Relaxed surfaces of Zr3Ni6Al2 (R-3m)

Miller indices refer to the conventional cell with roughly a = 4.2 Å, c = 29.9 Å. A slab's termination, or an adsorbate's site, needn't be the most stable one. Unless it was free, the lattice is the bulk crystal's, which may come from another functional.

A (0001) slab (2 Al, 6 Ni and 3 Zr atoms), relaxed in r2SCAN with the first 4 atoms held:
11
Lattice="4.1229 0 0 -2.0615 3.5706 0 0 0 24.5292" pbc="T T F"
Ni 2.061 1.19 11.397
Al 0 2.38 11.972
Ni 0 0 12.73
Zr 2.061 1.19 13.965
Ni 0 0 7.693
Al 2.061 1.19 8.224
Ni 0 2.38 8.642
Zr 0 0 10.107
Ni 0 0 15.564
Ni 0 2.38 15.628
Zr 2.061 1.19 16.836
